Relaxed structures from a DFT study of an O vacancy near the interface of SiO2 on Si(001) (model 2)

They can include metastable forms and reference structures, such as a clean host or a free molecule. Learned potentials proposed many of the starting structures, and made any amorphous part.

A periodic cell (H6O83Si167, charge +1, net moment 1 μB), relaxed in r2SCAN:
256
Lattice="12.1738 0 0 0 12.1738 0 0.0833 -0.0539 29.9199" pbc="T T T"
H 12.12 8.182 0.06
Si 9.066 6.964 0.227
Si 7.007 10.749 0.557
Si 4.103 5.255 0.673
O 7.844 7.938 0.684
Si 0.922 0.405 0.813
O 8.605 5.578 0.928
Si 10.054 3.015 1.108
O 3.866 6.809 1.058
Si 11.164 7.763 1.1
O 2.034 11.423 1.144
H 3.494 1.235 1.151
Si 4.879 1.763 1.238
Si 0.018 4.101 1.222
Si 10.896 11.648 1.263
O 2.982 9.105 1.888
Si 7.305 8.848 1.957
Si 6.131 0.061 2.221
Si 8.727 4.6 2.238
Si 1.126 2.335 2.295
Si 4.725 3.767 2.378
Si 3.537 7.655 2.415
Si 9.913 1.153 2.491
Si 12.052 6.072 2.466
Si 10.988 9.661 2.471
Si 2.505 10.568 2.456
Si 6.731 4.278 3.537
Si 5.58 8.003 3.514
Si 7.919 0.666 3.639
Si 9.027 9.195 3.627
Si 4.343 11.499 3.621
Si 2.946 3.007 3.683
Si 1.794 6.678 3.704
Si 10.269 5.465 3.823
Si 0.631 10.227 3.831
Si 11.643 1.815 3.877
Si 6.123 6.128 4.9
Si 3.671 1.167 4.979
Si 7.301 2.484 4.992
Si 9.635 7.355 5.046
Si 4.933 9.717 5.02
Si 8.486 11 5.021
Si 2.386 4.841 5.052
Si 0.047 12.111 5.13
Si 10.967 3.661 5.157
Si 1.22 8.432 5.167
Si 4.286 5.479 6.31
Si 1.891 0.565 6.42
Si 5.481 1.832 6.352
Si 9.106 3.041 6.424
Si 7.852 6.707 6.404
Si 11.499 7.889 6.429
Si 3.1 9.092 6.404
Si 6.7 10.362 6.406
Si 10.332 11.545 6.401
Si 0.613 4.272 6.484
Si 6.094 0.014 7.739
Si 4.878 3.661 7.719
Si 3.676 7.269 7.747
Si 9.738 1.201 7.756
Si 1.249 2.402 7.769
Si 8.495 4.88 7.766
Si 12.14 6.09 7.814
Si 7.277 8.533 7.768
Si 10.937 9.73 7.773
Si 2.482 10.918 7.771
Si 7.924 0.589 9.104
Si 11.583 1.783 9.112
Si 3.063 3.038 9.117
Si 6.683 4.255 9.127
Si 10.319 5.464 9.15
Si 1.829 6.71 9.12
Si 5.463 7.915 9.131
Si 9.11 9.121 9.117
Si 0.62 10.328 9.106
Si 4.29 11.57 9.119
Si 3.665 1.201 10.488
Si 7.296 2.395 10.458
Si 10.949 3.605 10.459
Si 2.439 4.874 10.461
Si 6.093 6.103 10.484
Si 9.73 7.32 10.483
Si 1.218 8.53 10.501
Si 4.867 9.753 10.487
Si 8.536 10.95 10.478
Si 12.195 12.132 10.493
Si 5.489 1.796 11.848
Si 9.128 2.961 11.807
Si 0.599 4.255 11.795
Si 4.262 5.49 11.828
Si 7.922 6.723 11.842
Si 6.705 10.368 11.819
Si 1.848 0.564 11.863
Si 11.542 7.938 11.857
Si 3.035 9.182 11.857
Si 10.376 11.497 11.859
Si 1.242 2.435 13.133
Si 8.52 4.823 13.089
Si 12.115 6.073 13.143
Si 9.738 1.131 13.192
Si 4.911 3.655 13.163
Si 3.657 7.343 13.157
Si 7.369 8.602 13.19
Si 6.047 12.129 13.232
Si 10.987 9.724 13.328
Si 2.407 10.936 13.329
Si 1.763 6.763 14.423
Si 11.607 1.785 14.464
Si 3.083 3.033 14.473
Si 6.759 4.251 14.508
Si 10.28 5.408 14.49
Si 5.533 7.964 14.466
Si 7.897 0.503 14.556
Si 9.142 9.143 14.697
Si 4.255 11.517 14.682
Si 0.598 10.347 14.791
Si 2.526 4.966 15.666
Si 7.455 2.417 15.813
Si 10.991 3.579 15.808
Si 6.366 6.203 15.76
Si 3.668 1.27 15.92
Si 9.397 7.099 15.879
Si 12.163 0.145 16.043
Si 4.834 9.6 16.025
Si 1.09 8.364 16.063
Si 8.514 10.98 16.122
O 7.854 6.657 16.43
Si 4.226 6.068 16.925
Si 0.635 4.469 16.979
Si 5.58 2.01 17.09
Si 9.371 2.566 17.208
Si 11.409 7.248 17.25
Si 3.235 8.226 17.187
Si 10.113 0.22 17.285
Si 1.831 0.923 17.352
Si 6.663 10.102 17.464
O 12.143 5.837 17.624
O 5.338 3.449 17.806
O 5.966 1.028 18.327
H 2.195 11.98 18.261
Si 1.562 3.02 18.531
Si 4.341 4.452 18.568
O 9.135 3.349 18.661
O 11.07 7.816 18.744
O 3.217 8.458 18.861
O 3.01 3.644 19.028
Si 6.009 11.742 18.978
O 9.776 10.018 19.206
O 8.441 7.79 19.382
Si 7.076 8.688 19.369
Si 10.43 11.496 19.422
Si 9.916 8.472 19.64
O 4.54 11.406 19.584
O 5.676 7.687 19.846
O 0.657 2.925 19.868
O 5.188 4.907 19.904
O 12.002 11.459 19.873
Si 3.976 8.249 20.236
O 7.043 11.763 20.223
Si 8.998 3.159 20.266
O 7.965 1.966 20.577
H 7.088 9.492 20.599
O 9.63 12.125 20.688
Si 5.348 6.211 20.787
O 2.299 11.811 20.791
O 10.432 2.763 20.883
O 8.393 4.454 21.05
Si 3.758 11.156 20.968
Si 8.128 0.437 21.06
O 3.885 6.877 21.112
Si 12.003 2.646 21.212
O 10.343 8.391 21.189
O 3.783 9.519 21.165
Si 0.723 11.879 21.171
O 0.264 1.162 21.704
O 11.696 6.271 21.8
Si 11.779 7.896 21.817
O 6.429 5.956 21.922
O 4.552 11.723 22.234
Si 7.449 4.722 22.349
O 0.572 10.782 22.319
O 0.146 3.734 22.352
H 7.903 0.275 22.497
O 6.613 3.393 22.757
Si 12.037 5.199 22.962
O 11.907 8.554 23.316
O 8.284 5.207 23.638
Si 12.098 10.142 23.64
O 1.175 5.745 23.701
Si 4.557 0.009 23.787
O 4.937 1.574 23.751
O 10.666 10.861 23.843
O 10.853 5.233 24.047
Si 6.098 2.628 24.107
O 3.083 11.878 24.388
Si 9.463 4.768 24.678
O 5.656 11.401 24.654
O 7.304 1.837 24.848
O 9.533 3.155 24.794
O 8.157 10.672 24.782
O 0.936 10.389 24.884
O 3.238 5.231 25.038
O 5.607 6.357 24.958
O 6.298 8.885 24.955
O 5.477 3.751 25.068
Si 9.669 11.116 25.09
Si 1.65 5.399 25.195
O 9.618 0.542 25.356
Si 6.686 10.398 25.371
Si 8.786 1.918 25.514
Si 4.745 5.104 25.516
Si 2.351 10.934 25.482
O 0.979 3.972 25.616
Si 6.045 7.605 25.893
O 3.313 9.694 25.874
O 9.242 5.471 26.115
O 1.251 6.627 26.177
O 10.253 10.135 26.234
O 2.917 2.44 26.549
O 7.39 7.252 26.713
O 0.445 1.552 26.81
Si 1.382 2.899 26.772
O 4.856 7.906 26.945
O 2.111 11.729 26.862
O 6.643 10.533 26.998
O 8.672 2.26 27.082
O 4.747 5.157 27.129
H 3.622 2.628 27.179
Si 8.289 6.043 27.296
Si 3.719 8.991 27.289
O 11.995 8.497 27.5
Si 1.07 7.426 27.581
Si 11.094 9.86 27.58
Si 0.875 0.219 27.661
O 7.317 4.831 27.776
O 11.961 11.21 27.825
O 2.408 8.289 27.917
O 5.459 2.916 28.088
O 1.157 3.675 28.154
Si 5.786 4.509 28.17
O 5.491 0.296 28.281
O 4.388 10.057 28.322
Si 5.806 10.867 28.379
O 9.256 0.156 28.508
O 9.153 6.624 28.536
Si 8.839 1.721 28.583
O 0.904 6.266 28.716
O 9.98 9.784 28.778
Si 5.846 1.672 29.07
O 1.257 0.72 29.156
Si 1.307 4.784 29.299
O 7.435 1.8 29.375
O 9.859 2.651 29.419
O 5.494 5.124 29.625
Si 9.37 11.096 29.598
O 2.879 4.734 29.752

A periodic cell (H6O83Si167, charge +1, net moment 1 μB), relaxed in r2SCAN:
256
Lattice="12.1738 0 0 0 12.1738 0 0.0833 -0.0539 29.9199" pbc="T T T"
H 12.14 8.177 0.072
Si 9.077 6.922 0.175
Si 7.04 10.73 0.528
Si 4.142 5.226 0.646
O 7.866 7.906 0.65
Si 0.942 0.394 0.834
O 8.618 5.548 0.904
H 3.557 1.215 1.075
Si 10.078 2.984 1.07
O 3.89 6.774 1.057
Si 11.165 7.734 1.082
Si 4.944 1.74 1.19
Si 0.041 4.074 1.222
O 2.046 11.4 1.155
Si 10.913 11.626 1.261
Si 7.325 8.819 1.918
O 2.982 9.071 1.894
Si 6.153 0.028 2.205
Si 8.742 4.567 2.21
Si 1.139 2.314 2.312
Si 4.751 3.732 2.354
Si 3.548 7.622 2.408
Si 9.92 1.132 2.478
Si 12.054 6.047 2.46
Si 10.986 9.63 2.461
Si 2.513 10.537 2.459
Si 6.745 4.251 3.524
Si 5.594 7.979 3.508
Si 7.928 0.642 3.635
Si 9.024 9.164 3.623
Si 4.357 11.477 3.615
Si 2.97 2.986 3.674
Si 1.793 6.65 3.704
Si 10.27 5.435 3.815
Si 0.624 10.199 3.833
Si 11.642 1.795 3.879
Si 6.129 6.102 4.892
Si 3.676 1.142 4.977
Si 7.304 2.458 4.989
Si 9.631 7.323 5.042
Si 4.933 9.69 5.014
Si 8.482 10.97 5.018
Si 2.394 4.813 5.051
Si 0.036 12.082 5.134
Si 10.966 3.636 5.162
Si 1.217 8.403 5.167
Si 4.285 5.463 6.311
Si 1.886 0.55 6.418
Si 5.482 1.814 6.353
Si 9.102 3.017 6.43
Si 7.844 6.684 6.411
Si 11.486 7.867 6.438
Si 3.091 9.077 6.409
Si 6.694 10.344 6.412
Si 10.322 11.519 6.413
Si 0.611 4.254 6.488
Si 6.079 -0.007 7.746
Si 4.873 3.642 7.72
Si 9.723 1.173 7.769
Si 1.241 2.381 7.777
Si 8.489 4.854 7.77
Si 12.134 6.07 7.824
Si 3.668 7.251 7.75
Si 7.263 8.511 7.774
Si 10.921 9.703 7.791
Si 2.465 10.9 7.78
Si 7.903 0.569 9.121
Si 11.569 1.765 9.123
Si 3.057 3.027 9.122
Si 6.67 4.236 9.134
Si 1.815 6.705 9.131
Si 5.442 7.908 9.143
Si 9.085 9.106 9.14
Si 0.604 10.321 9.124
Si 4.273 11.563 9.129
Si 10.297 5.451 9.164
Si 3.649 1.192 10.504
Si 7.265 2.373 10.475
Si 10.924 3.583 10.468
Si 2.428 4.861 10.464
Si 6.082 6.087 10.482
Si 9.7 7.3 10.507
Si 1.205 8.521 10.52
Si 4.846 9.744 10.506
Si 8.501 10.931 10.506
Si 12.174 12.12 10.522
Si 9.089 2.949 11.822
Si 0.576 4.24 11.788
Si 4.252 5.479 11.828
Si 1.841 0.559 11.886
Si 5.463 1.779 11.888
Si 7.871 6.726 11.876
Si 11.516 7.937 11.862
Si 3.016 9.187 11.883
Si 6.667 10.364 11.862
Si 10.338 11.499 11.882
Si 1.222 2.434 13.145
Si 8.461 4.807 13.1
Si 12.092 6.057 13.126
Si 9.683 1.127 13.227
Si 4.88 3.652 13.185
Si 3.67 7.331 13.155
Si 7.309 8.597 13.251
Si 10.948 9.716 13.334
Si 6.008 12.115 13.296
Si 2.41 10.942 13.372
Si 1.764 6.739 14.368
Si 11.571 1.793 14.463
Si 3.047 3.043 14.506
Si 10.233 5.417 14.456
Si 7.846 0.513 14.632
Si 6.702 4.255 14.558
Si 5.466 7.975 14.559
Si 9.103 9.168 14.719
Si 0.567 10.354 14.772
Si 4.244 11.49 14.794
Si 2.519 4.994 15.689
Si 10.941 3.603 15.779
Si 6.315 6.201 15.834
Si 7.368 2.434 15.894
Si 9.361 7.1 15.857
Si 12.12 0.145 16.035
Si 3.634 1.292 15.967
Si 1.117 8.344 15.951
Si 4.816 9.561 16.211
Si 8.464 10.976 16.195
O 7.835 6.644 16.439
Si 0.574 4.508 16.942
Si 4.175 6.042 17.05
Si 11.435 7.295 17.09
Si 5.514 1.989 17.237
Si 9.331 2.611 17.215
Si 10.083 0.267 17.288
Si 1.765 0.924 17.352
Si 3.103 8.202 17.358
O 12.088 5.877 17.601
Si 6.75 9.944 17.612
O 5.269 3.338 18.114
O 5.906 0.829 18.29
H 2.144 11.979 18.251
O 11.259 8.167 18.433
Si 1.415 3.019 18.503
O 9.13 3.419 18.653
Si 4.219 4.414 18.72
O 2.709 8.406 18.952
O 2.836 3.622 19.055
Si 5.983 11.594 19.068
O 9.857 10.184 19.318
Si 7.307 8.421 19.478
Si 10.464 11.676 19.465
O 6.194 7.221 19.619
O 8.863 7.854 19.579
Si 10.284 8.662 19.603
O 0.371 2.954 19.739
O 4.506 11.266 19.662
O 12.039 11.697 19.898
O 4.817 4.99 20.102
Si 8.862 3.281 20.254
O 7.028 11.754 20.3
O 7.854 2.043 20.484
Si 2.673 8.277 20.592
O 9.621 0.16 20.683
Si 5.27 6.418 20.713
H 7.111 9.278 20.666
O 2.322 0.08 20.79
O 11.237 8.673 20.901
Si 8.084 0.545 21.044
O 10.263 2.987 21.006
O 8.168 4.573 20.954
O 3.909 7.267 21.037
Si 3.583 11.235 20.99
Si 0.748 -0.01 21.191
Si 11.854 2.807 21.188
O 3.031 9.734 21.204
Si 0.374 7.969 21.592
O 12.075 6.414 21.66
O 0.137 1.37 21.754
O 6.206 6.017 21.985
O 0.172 3.894 22.254
Si 7.272 4.822 22.303
O 4.498 11.631 22.254
O 0.686 11.089 22.363
H 7.902 0.446 22.493
O 6.553 3.423 22.718
Si 12.08 5.351 22.873
O 0.373 8.653 23.089
O 8.192 5.225 23.581
Si 0.13 10.191 23.561
O 5.019 1.532 23.717
Si 4.616 -0.024 23.776
O 10.758 5.401 23.795
O 1.152 5.794 23.772
O 10.751 10.613 23.786
Si 6.136 2.63 24.07
Si 9.45 4.818 24.526
O 3.176 11.929 24.48
O 5.747 11.37 24.61
O 9.624 3.203 24.66
O 7.395 1.885 24.788
O 8.246 10.616 24.772
O 5.591 6.334 24.938
O 6.347 8.853 24.937
O 0.993 10.487 24.907
O 3.231 5.158 25.042
Si 9.772 11.071 24.996
O 9.721 0.53 25.117
O 5.493 3.709 25.078
Si 1.652 5.368 25.225
Si 6.761 10.363 25.336
Si 8.916 1.925 25.366
Si 4.751 5.067 25.494
Si 2.415 10.973 25.527
O 0.949 3.948 25.622
Si 6.06 7.574 25.863
O 3.34 9.697 25.897
O 9.263 5.462 26.014
O 1.299 6.582 26.241
O 10.344 10.216 26.244
O 2.906 2.433 26.565
O 7.401 7.206 26.686
O 0.451 1.526 26.843
Si 1.371 2.885 26.779
O 4.887 7.892 26.931
O 2.173 11.734 26.93
O 8.881 2.202 26.961
O 6.696 10.509 26.97
O 4.767 5.152 27.111
H 3.622 2.645 27.174
Si 8.32 5.994 27.223
Si 3.758 8.976 27.293
O 12.041 8.488 27.508
Si 1.115 7.417 27.615
Si 11.153 9.863 27.583
Si 0.92 0.212 27.703
O 7.351 4.777 27.72
O 2.454 8.278 27.946
O 12.036 11.185 27.911
O 5.45 2.904 28.062
Si 5.814 4.492 28.131
O 5.53 0.275 28.248
O 1.144 3.682 28.154
O 4.445 10.031 28.329
Si 5.856 10.847 28.34
O 9.311 0.125 28.474
Si 8.927 1.701 28.481
O 9.173 6.563 28.49
O 0.94 6.274 28.773
O 10.017 9.758 28.765
Si 5.902 1.66 29.008
O 1.286 0.747 29.194
O 7.498 1.817 29.225
Si 1.335 4.772 29.306
O 9.917 2.615 29.38
O 5.533 5.106 29.597
Si 9.407 11.075 29.569
O 2.912 4.698 29.742

A periodic cell (H6O83Si167), relaxed in r2SCAN:
256
Lattice="12.1738 0 0 0 12.1738 0 0.0833 -0.0539 29.9199" pbc="T T T"
H 12.138 8.181 0.062
Si 9.081 6.931 0.176
Si 7.049 10.734 0.531
Si 4.14 5.227 0.644
O 7.864 7.913 0.639
Si 0.947 0.399 0.832
O 8.62 5.555 0.898
O 3.879 6.774 1.044
H 3.561 1.218 1.062
Si 10.079 2.991 1.068
Si 11.169 7.742 1.081
O 2.053 11.406 1.143
Si 4.946 1.744 1.19
Si 0.041 4.082 1.226
Si 10.919 11.631 1.257
Si 7.329 8.82 1.92
O 2.989 9.078 1.875
Si 6.156 0.033 2.204
Si 8.744 4.575 2.206
Si 1.141 2.32 2.31
Si 4.751 3.736 2.353
Si 3.548 7.627 2.4
Si 9.925 1.14 2.472
Si 12.056 6.056 2.461
Si 10.994 9.639 2.46
Si 2.519 10.541 2.451
Si 6.748 4.258 3.52
Si 5.593 7.984 3.493
Si 7.934 0.647 3.629
Si 9.032 9.169 3.613
Si 4.357 11.48 3.608
Si 2.971 2.992 3.674
Si 1.8 6.661 3.698
Si 10.271 5.443 3.811
Si 0.637 10.205 3.823
Si 11.645 1.798 3.876
Si 6.129 6.109 4.887
Si 3.678 1.147 4.972
Si 7.308 2.464 4.984
Si 2.392 4.823 5.047
Si 9.634 7.331 5.04
Si 4.937 9.695 5.008
Si 8.488 10.976 5.011
Si 0.044 12.088 5.127
Si 10.966 3.642 5.156
Si 1.219 8.412 5.165
Si 5.485 1.816 6.347
Si 4.288 5.467 6.305
Si 1.889 0.55 6.415
Si 9.106 3.019 6.426
Si 7.849 6.688 6.402
Si 11.495 7.87 6.431
Si 3.098 9.08 6.4
Si 6.699 10.344 6.4
Si 10.328 11.521 6.402
Si 0.612 4.257 6.483
Si 6.086 -0.004 7.736
Si 4.874 3.645 7.715
Si 3.671 7.258 7.745
Si 9.728 1.175 7.762
Si 1.241 2.384 7.772
Si 8.489 4.857 7.766
Si 12.132 6.073 7.82
Si 7.269 8.516 7.767
Si 10.926 9.71 7.783
Si 2.473 10.906 7.774
Si 7.907 0.567 9.113
Si 11.572 1.762 9.12
Si 3.058 3.026 9.118
Si 6.676 4.234 9.13
Si 1.822 6.702 9.123
Si 5.453 7.906 9.134
Si 9.093 9.105 9.13
Si 0.608 10.32 9.116
Si 4.281 11.561 9.121
Si 10.303 5.448 9.159
Si 3.654 1.191 10.498
Si 7.269 2.369 10.472
Si 10.923 3.582 10.466
Si 2.429 4.862 10.461
Si 6.084 6.087 10.478
Si 9.701 7.302 10.501
Si 1.21 8.523 10.51
Si 4.855 9.748 10.494
Si 8.507 10.931 10.498
Si 12.18 12.119 10.518
Si 9.094 2.942 11.82
Si 0.581 4.234 11.785
Si 4.261 5.473 11.823
Si 1.846 0.553 11.883
Si 5.466 1.774 11.883
Si 7.882 6.719 11.869
Si 11.524 7.928 11.855
Si 3.028 9.18 11.87
Si 6.674 10.359 11.856
Si 10.342 11.494 11.878
Si 1.224 2.429 13.142
Si 8.463 4.801 13.099
Si 12.096 6.053 13.123
Si 3.672 7.33 13.143
Si 9.686 1.123 13.226
Si 4.881 3.645 13.185
Si 7.312 8.593 13.242
Si 10.954 9.71 13.326
Si 6.012 12.11 13.29
Si 2.418 10.935 13.363
Si 1.779 6.726 14.36
Si 11.576 1.785 14.46
Si 3.052 3.035 14.502
Si 10.24 5.406 14.455
Si 5.474 7.961 14.55
Si 7.848 0.506 14.628
Si 6.711 4.245 14.553
Si 9.108 9.155 14.711
Si 0.574 10.342 14.765
Si 4.247 11.481 14.79
Si 2.511 4.984 15.689
Si 10.943 3.593 15.782
Si 6.316 6.191 15.829
Si 7.367 2.426 15.896
Si 9.363 7.09 15.851
Si 1.123 8.332 15.942
Si 12.127 0.135 16.029
Si 3.636 1.285 15.965
Si 4.819 9.549 16.201
Si 8.47 10.967 16.186
O 7.837 6.636 16.44
Si 0.575 4.502 16.946
Si 4.179 6.029 17.046
Si 11.44 7.287 17.081
Si 5.513 1.981 17.232
Si 9.335 2.599 17.209
Si 10.087 0.256 17.278
Si 1.768 0.918 17.349
Si 3.108 8.19 17.35
O 12.086 5.872 17.608
Si 6.753 9.936 17.601
O 5.264 3.324 18.121
O 5.906 0.822 18.292
H 2.143 11.972 18.25
O 11.265 8.171 18.422
Si 1.414 3.013 18.5
O 9.137 3.4 18.657
Si 4.216 4.407 18.717
O 2.715 8.402 18.949
O 2.832 3.619 19.064
Si 5.989 11.584 19.06
O 9.859 10.178 19.329
Si 7.311 8.415 19.464
Si 10.468 11.672 19.453
O 6.2 7.213 19.614
O 8.868 7.845 19.57
Si 10.289 8.655 19.593
O 0.376 2.939 19.745
O 4.514 11.253 19.664
O 12.043 11.693 19.895
O 4.82 4.98 20.103
Si 8.868 3.271 20.255
O 7.034 11.746 20.296
O 7.855 2.039 20.499
Si 2.68 8.27 20.584
O 9.628 0.162 20.673
Si 5.275 6.41 20.704
H 7.118 9.267 20.657
O 2.328 0.073 20.793
O 11.239 8.656 20.895
Si 8.09 0.534 21.039
O 10.267 2.983 21.016
O 8.175 4.567 20.952
O 3.915 7.262 21.034
Si 3.589 11.226 20.987
Si 0.751 -0.017 21.187
Si 11.859 2.797 21.19
O 3.035 9.726 21.205
Si 0.379 7.959 21.585
O 12.084 6.403 21.658
O 0.139 1.359 21.76
O 6.212 6.014 21.98
O 0.177 3.882 22.261
Si 7.278 4.82 22.297
O 4.503 11.623 22.253
O 0.689 11.077 22.355
H 7.913 0.424 22.489
O 6.557 3.422 22.717
Si 12.086 5.342 22.872
O 0.372 8.643 23.084
O 8.197 5.224 23.576
Si 0.133 10.182 23.555
O 5.025 1.529 23.712
Si 4.62 -0.027 23.773
O 10.764 5.398 23.795
O 1.157 5.79 23.772
O 10.755 10.61 23.783
Si 6.141 2.628 24.067
Si 9.454 4.817 24.523
O 3.18 11.929 24.477
O 5.752 11.369 24.61
O 9.627 3.201 24.656
O 7.399 1.883 24.784
O 8.25 10.615 24.77
O 5.597 6.333 24.934
O 6.353 8.853 24.935
O 0.999 10.481 24.899
O 3.238 5.16 25.041
Si 9.777 11.07 24.994
O 9.726 0.529 25.112
O 5.495 3.707 25.074
Si 1.658 5.368 25.226
Si 6.766 10.362 25.338
Si 8.92 1.923 25.364
Si 4.757 5.066 25.493
Si 2.418 10.971 25.523
O 0.958 3.946 25.62
Si 6.065 7.573 25.861
O 3.347 9.697 25.892
O 9.266 5.461 26.011
O 1.303 6.583 26.239
O 10.35 10.214 26.239
O 2.911 2.44 26.584
O 7.406 7.205 26.683
O 0.458 1.526 26.835
Si 1.372 2.888 26.785
O 4.89 7.891 26.925
O 2.177 11.735 26.924
O 8.885 2.203 26.957
O 6.702 10.508 26.969
O 4.775 5.151 27.108
H 3.624 2.653 27.196
Si 8.325 5.995 27.225
Si 3.765 8.979 27.291
O 12.045 8.49 27.502
Si 1.119 7.418 27.615
Si 11.156 9.864 27.583
Si 0.925 0.214 27.701
O 7.355 4.777 27.718
O 2.458 8.282 27.939
O 12.041 11.185 27.902
O 5.455 2.904 28.059
Si 5.819 4.492 28.133
O 5.539 0.275 28.243
O 1.128 3.689 28.152
O 4.453 10.033 28.323
Si 5.867 10.848 28.346
O 9.317 0.129 28.468
Si 8.933 1.704 28.48
O 9.179 6.567 28.486
O 0.948 6.276 28.77
O 10.02 9.763 28.76
Si 5.905 1.66 29.01
O 1.291 0.751 29.187
O 7.503 1.821 29.219
Si 1.335 4.773 29.31
O 9.921 2.624 29.373
O 5.535 5.109 29.595
Si 9.412 11.081 29.572
O 2.918 4.692 29.724
